Relaxed crystal structures

Y2Rh (I4/mmm), relaxed in r2SCAN:
{"group": "I4/mmm", "cell": {"a": 3.442, "c": 12.838}, "sites": [["Rh", "2a", 0, 0, 0], ["Y", "4e", 0, 0, 0.3712]]}

LaRh5 (P6/mmm), no spin, relaxed in r2SCAN:
{"group": "P6/mmm", "cell": {"a": 5.267, "c": 4.312}, "sites": [["La", "1a", 0, 0, 0], ["Rh", "2c", "1/3", "2/3", 0], ["Rh", "3g", 0.5, 0, 0.5]]}

Y2Rh (Fm-3m), relaxed in r2SCAN:
{"group": "Fm-3m", "cell": {"a": 6.792}, "sites": [["Rh", "4a", 0, 0, 0], ["Y", "8c", 0.25, 0.25, 0.25]]}

Y2Ru (Fm-3m), no spin, relaxed in r2SCAN:
{"group": "Fm-3m", "cell": {"a": 6.752}, "sites": [["Ru", "4a", 0, 0, 0], ["Y", "8c", 0.25, 0.25, 0.25]]}

Y8Rh7 (Pm-3m), relaxed in r2SCAN:
{"group": "Pm-3m", "cell": {"a": 6.829}, "sites": [["Y", "8g", 0.2513, 0.2513, 0.2513], ["Rh", "1b", 0.5, 0.5, 0.5], ["Rh", "3c", 0, 0.5, 0.5], ["Rh", "3d", 0.5, 0, 0]]}

Y4Rh3 (R-3m), relaxed in r2SCAN:
{"group": "R-3m", "cell": {"a": 4.798, "c": 23.701}, "sites": [["Y", "6c", 0, 0, 0.1252], ["Y", "6c", 0, 0, 0.376], ["Rh", "3a", 0, 0, 0], ["Rh", "6c", 0, 0, 0.251]]}

Y4Rh3 (R-3m), relaxed in PBEsol:
{"group": "R-3m", "cell": {"a": 4.758, "c": 23.4}, "sites": [["Y", "6c", 0, 0, 0.1252], ["Y", "6c", 0, 0, 0.3759], ["Rh", "3a", 0, 0, 0], ["Rh", "6c", 0, 0, 0.2513]]}
